Relaxed structures from a DFT study of EtOH adsorbed on bare rutile TiO2(110)

They can include metastable forms and reference structures, such as a clean host or a free molecule. Learned potentials proposed many of the starting structures, and made any amorphous part.

A slab (C2H18O79Ti36), relaxed in r2SCAN+rVV10 with the first 54 atoms held:
135
Lattice="10.9719 0 0 3.3121 10.4601 0 0 0 31" pbc="T T F"
H 0.693 0.504 5
H 3.074 2.247 5
H 5.455 3.991 5
H 7.835 5.734 5
H 10.216 7.477 5
H 12.597 9.221 5
H 6.201 1.511 5.433
O 2.484 1.582 5.391
O 4.865 3.325 5.391
H 8.581 3.255 5.433
H 10.962 4.998 5.433
O 7.245 5.068 5.391
H 2.371 6.741 5.433
O 9.626 6.812 5.391
H 4.751 8.485 5.433
O 12.007 8.555 5.391
H 7.132 10.228 5.433
O 3.415 10.299 5.391
O 6.676 0.872 6.001
O 9.057 2.615 6.001
O 11.438 4.358 6.001
O 2.846 6.102 6.001
O 5.227 7.845 6.001
O 7.608 9.588 6.001
Ti 0 0 7.27
Ti 5.486 0 7.27
O 9.032 0.152 7.27
O 4.321 1.591 7.27
Ti 2.381 1.743 7.27
Ti 7.867 1.743 7.27
O 11.413 1.895 7.27
O 6.701 3.335 7.27
Ti 4.761 3.487 7.27
Ti 10.247 3.487 7.27
O 2.821 3.639 7.27
O 9.082 5.078 7.27
Ti 1.656 5.23 7.27
Ti 7.142 5.23 7.27
O 5.202 5.382 7.27
O 11.463 6.821 7.27
Ti 4.037 6.973 7.27
Ti 9.523 6.973 7.27
O 7.583 7.125 7.27
O 2.871 8.565 7.27
Ti 6.417 8.717 7.27
Ti 11.903 8.717 7.27
O 9.963 8.869 7.27
O 5.252 10.308 7.27
O 6.676 0.872 8.538
O 9.057 2.615 8.538
O 11.438 4.358 8.538
O 2.846 6.102 8.538
O 5.227 7.845 8.538
O 7.608 9.588 8.538
O 0.029 0.003 9.306
O 2.397 1.736 9.316
O 4.765 3.473 9.307
O 7.16 5.226 9.302
O 9.537 6.968 9.307
O 11.917 8.709 9.301
Ti 5.965 4.326 10.441
Ti 13.138 9.578 10.44
Ti 1.237 0.872 10.514
Ti 3.575 2.578 10.51
O 7.116 2.774 10.545
O 9.495 4.522 10.546
Ti 8.356 6.08 10.467
O 11.88 6.267 10.547
Ti 10.744 7.828 10.466
O 3.29 8.005 10.546
O 8.642 0.698 10.553
O 4.741 1.03 10.565
O 11.018 2.442 10.57
O 2.428 4.187 10.567
O 4.81 5.927 10.554
O 7.191 7.669 10.556
O 9.574 9.414 10.555
O 5.671 9.746 10.565
Ti 6.697 0.852 10.68
Ti 9.073 2.598 10.671
Ti 11.455 4.348 10.678
Ti 2.869 6.085 10.675
Ti 5.247 7.829 10.679
Ti 7.628 9.57 10.683
O 4.798 3.484 11.832
O 7.159 5.222 11.843
O 9.538 6.967 11.848
O 11.919 8.706 11.841
O 3.32 10.426 11.829
O 2.403 1.731 11.864
O 6.693 0.866 12.532
O 9.04 2.631 12.521
O 11.422 4.396 12.521
O 2.849 6.116 12.527
O 5.238 7.837 12.533
O 7.628 9.572 12.532
Ti 10.969 0.02 13.622
Ti 4.767 3.497 13.622
Ti 7.154 5.222 13.633
Ti 9.535 6.971 13.64
Ti 11.924 8.707 13.63
Ti 2.41 1.724 13.759
O 11.397 1.85 13.808
O 9.062 0.104 13.95
O 4.322 1.638 13.937
O 2.882 3.637 13.857
O 5.228 10.344 13.944
Ti 7.868 1.747 14.006
O 6.693 3.38 13.975
Ti 10.246 3.484 13.974
O 9.073 5.118 13.985
Ti 1.677 5.236 13.988
O 5.251 5.349 13.956
O 11.439 6.847 13.987
Ti 4.046 6.984 14.008
O 7.626 7.083 13.973
O 2.842 8.592 13.967
Ti 6.436 8.704 14.003
O 10.003 8.822 13.971
Ti 8.819 10.449 14.008
O 6.687 0.87 15.079
O 9.092 2.597 15.068
O 11.521 4.245 15.076
O 2.86 6.084 15.072
O 5.231 7.86 15.081
O 7.602 9.606 15.078
O 2.16 2.067 15.863
H 1.557 2.841 15.907
H 3.77 10.154 16.05
H 10.681 1.242 16.581
H 2.641 0.356 16.835
C 0.477 0.496 16.797
C 1.858 1.11 16.909
H 0.218 0.013 17.741
H 1.97 1.64 17.857

A slab (C2H18O79Ti36), relaxed in r2SCAN+rVV10 with the first 54 atoms held:
135
Lattice="10.9719 0 0 3.3121 10.4601 0 0 0 31" pbc="T T F"
H 0.693 0.504 5
H 3.074 2.247 5
H 5.455 3.991 5
H 7.835 5.734 5
H 10.216 7.477 5
H 12.597 9.221 5
H 6.201 1.511 5.433
O 2.484 1.582 5.391
O 4.865 3.325 5.391
H 8.581 3.255 5.433
H 10.962 4.998 5.433
O 7.245 5.068 5.391
H 2.371 6.741 5.433
O 9.626 6.812 5.391
H 4.751 8.485 5.433
O 12.007 8.555 5.391
H 7.132 10.228 5.433
O 3.415 10.299 5.391
O 6.676 0.872 6.001
O 9.057 2.615 6.001
O 11.438 4.358 6.001
O 2.846 6.102 6.001
O 5.227 7.845 6.001
O 7.608 9.588 6.001
Ti 0 0 7.27
Ti 5.486 0 7.27
O 9.032 0.152 7.27
O 4.321 1.591 7.27
Ti 2.381 1.743 7.27
Ti 7.867 1.743 7.27
O 11.413 1.895 7.27
O 6.701 3.335 7.27
Ti 4.761 3.487 7.27
Ti 10.247 3.487 7.27
O 2.821 3.639 7.27
O 9.082 5.078 7.27
Ti 1.656 5.23 7.27
Ti 7.142 5.23 7.27
O 5.202 5.382 7.27
O 11.463 6.821 7.27
Ti 4.037 6.973 7.27
Ti 9.523 6.973 7.27
O 7.583 7.125 7.27
O 2.871 8.565 7.27
Ti 6.417 8.717 7.27
Ti 11.903 8.717 7.27
O 9.963 8.869 7.27
O 5.252 10.308 7.27
O 6.676 0.872 8.538
O 9.057 2.615 8.538
O 11.438 4.358 8.538
O 2.846 6.102 8.538
O 5.227 7.845 8.538
O 7.608 9.588 8.538
O 2.394 1.716 9.307
O 4.788 3.47 9.301
O 7.167 5.211 9.307
O 9.545 6.954 9.3
O 11.941 8.708 9.306
O 3.336 10.442 9.316
Ti 3.597 2.565 10.44
Ti 10.77 7.818 10.439
Ti 1.211 0.811 10.511
O 2.432 4.175 10.533
Ti 5.992 4.314 10.467
O 4.816 5.916 10.534
Ti 8.38 6.062 10.465
O 7.201 7.663 10.535
O 9.576 9.409 10.535
Ti 13.162 9.559 10.515
O 8.643 0.695 10.553
O 4.742 1.025 10.565
O 11.024 2.438 10.553
O 7.121 2.769 10.566
O 9.505 4.514 10.565
O 11.886 6.257 10.564
O 3.295 7.995 10.581
O 5.677 9.739 10.578
Ti 6.711 0.835 10.678
Ti 9.093 2.576 10.682
Ti 11.471 4.323 10.679
Ti 2.881 6.061 10.67
Ti 5.269 7.8 10.677
Ti 7.644 9.553 10.674
O 2.404 1.758 11.831
O 4.775 3.483 11.842
O 7.157 5.223 11.847
O 9.533 6.968 11.84
O 11.888 8.714 11.828
O 3.325 10.459 11.865
O 6.702 0.844 12.532
O 9.077 2.599 12.531
O 11.467 4.335 12.531
O 2.886 6.04 12.521
O 5.288 7.778 12.521
O 7.652 9.545 12.526
Ti 2.414 1.715 13.621
Ti 4.78 3.47 13.632
Ti 7.166 5.212 13.639
Ti 9.543 6.964 13.629
Ti 11.943 8.677 13.62
Ti 0.014 0 13.761
O 2.848 8.53 13.803
O 5.294 10.334 13.848
O 4.328 1.615 13.947
O 11.481 1.848 13.945
O 11.451 6.831 13.941
O 9.083 0.085 13.951
Ti 7.885 1.733 14.001
O 6.698 3.355 13.965
Ti 10.268 3.477 14.007
O 2.886 3.584 13.982
O 9.074 5.097 13.963
Ti 1.684 5.198 14.005
O 5.262 5.329 13.992
Ti 4.058 6.94 13.973
O 7.625 7.062 13.993
Ti 6.454 8.703 13.987
O 10.006 8.799 13.974
Ti 8.835 10.434 14.007
O 6.713 0.842 15.079
O 9.095 2.575 15.076
O 11.461 4.34 15.078
O 2.863 6.11 15.067
O 5.168 7.929 15.074
O 7.618 9.578 15.071
H 4.138 9.304 15.905
O 3.583 10.115 15.862
H 11.775 9.244 16.053
H 13.007 8.048 16.592
H 9.779 0.651 16.843
C 12.539 9.012 16.803
C 13.558 10.129 16.914
H 11.997 8.924 17.747
H 14.099 10.067 17.86

A slab (C2H18O79Ti36), relaxed in r2SCAN+rVV10 with the first 54 atoms held:
135
Lattice="10.9719 0 0 3.3121 10.4601 0 0 0 31" pbc="T T F"
H 0.693 0.504 5
H 3.074 2.247 5
H 5.455 3.991 5
H 7.835 5.734 5
H 10.216 7.477 5
H 12.597 9.221 5
H 6.201 1.511 5.433
O 2.484 1.582 5.391
O 4.865 3.325 5.391
H 8.581 3.255 5.433
H 10.962 4.998 5.433
O 7.245 5.068 5.391
H 2.371 6.741 5.433
O 9.626 6.812 5.391
H 4.751 8.485 5.433
O 12.007 8.555 5.391
H 7.132 10.228 5.433
O 3.415 10.299 5.391
O 6.676 0.872 6.001
O 9.057 2.615 6.001
O 11.438 4.358 6.001
O 2.846 6.102 6.001
O 5.227 7.845 6.001
O 7.608 9.588 6.001
Ti 0 0 7.27
Ti 5.486 0 7.27
O 9.032 0.152 7.27
O 4.321 1.591 7.27
Ti 2.381 1.743 7.27
Ti 7.867 1.743 7.27
O 11.413 1.895 7.27
O 6.701 3.335 7.27
Ti 4.761 3.487 7.27
Ti 10.247 3.487 7.27
O 2.821 3.639 7.27
O 9.082 5.078 7.27
Ti 1.656 5.23 7.27
Ti 7.142 5.23 7.27
O 5.202 5.382 7.27
O 11.463 6.821 7.27
Ti 4.037 6.973 7.27
Ti 9.523 6.973 7.27
O 7.583 7.125 7.27
O 2.871 8.565 7.27
Ti 6.417 8.717 7.27
Ti 11.903 8.717 7.27
O 9.963 8.869 7.27
O 5.252 10.308 7.27
O 6.676 0.872 8.538
O 9.057 2.615 8.538
O 11.438 4.358 8.538
O 2.846 6.102 8.538
O 5.227 7.845 8.538
O 7.608 9.588 8.538
O 2.394 1.716 9.308
O 4.788 3.47 9.301
O 7.167 5.211 9.308
O 9.544 6.953 9.3
O 11.941 8.707 9.304
O 3.338 10.444 9.316
Ti 3.596 2.567 10.44
Ti 10.768 7.818 10.436
O 8.643 0.695 10.55
Ti 1.21 0.813 10.514
O 2.432 4.176 10.534
Ti 5.991 4.314 10.467
O 4.816 5.916 10.535
Ti 8.377 6.065 10.467
O 7.201 7.663 10.536
O 9.575 9.409 10.533
Ti 13.162 9.562 10.51
O 4.743 1.025 10.566
O 11.025 2.438 10.555
O 7.121 2.769 10.568
O 9.504 4.514 10.567
O 11.886 6.258 10.565
O 3.294 7.995 10.579
O 5.677 9.74 10.578
Ti 6.712 0.835 10.679
Ti 9.092 2.577 10.684
Ti 11.47 4.324 10.681
Ti 2.881 6.062 10.672
Ti 5.267 7.802 10.678
Ti 7.644 9.555 10.672
O 2.405 1.759 11.833
O 4.775 3.484 11.842
O 7.157 5.224 11.847
O 9.535 6.969 11.841
O 11.887 8.72 11.823
O 3.324 10.456 11.865
O 6.707 0.838 12.533
O 9.078 2.593 12.533
O 11.468 4.338 12.532
O 2.887 6.042 12.523
O 5.286 7.781 12.52
O 7.652 9.546 12.525
Ti 2.414 1.722 13.622
Ti 4.78 3.473 13.632
Ti 7.167 5.21 13.64
Ti 9.546 6.961 13.631
Ti 11.931 8.69 13.611
O 2.84 8.527 13.807
Ti 3.337 10.452 13.764
O 4.328 1.617 13.945
O 11.481 1.847 13.944
O 11.453 6.837 13.945
O 5.295 10.336 13.853
O 9.084 0.076 13.979
Ti 7.888 1.73 14.007
O 6.699 3.355 13.962
Ti 10.27 3.474 14.01
O 2.886 3.586 13.982
O 9.075 5.096 13.962
Ti 1.681 5.203 14.008
O 5.263 5.331 13.992
Ti 4.053 6.944 13.977
O 7.627 7.062 13.993
Ti 6.463 8.699 13.982
O 10.005 8.8 13.978
Ti 8.834 10.439 14.009
O 6.706 0.85 15.081
O 9.093 2.578 15.079
O 11.461 4.34 15.078
O 2.863 6.112 15.07
O 5.172 7.933 15.074
O 7.617 9.579 15.07
H 4.248 9.319 15.838
O 3.609 10.074 15.858
H 12.978 8.847 16.353
H 9.501 0.124 16.718
C 13.493 9.733 16.749
H 3.74 8.618 18.129
C 3.048 9.462 18.135
H 3.563 10.339 18.529
H 13.192 9.215 18.801
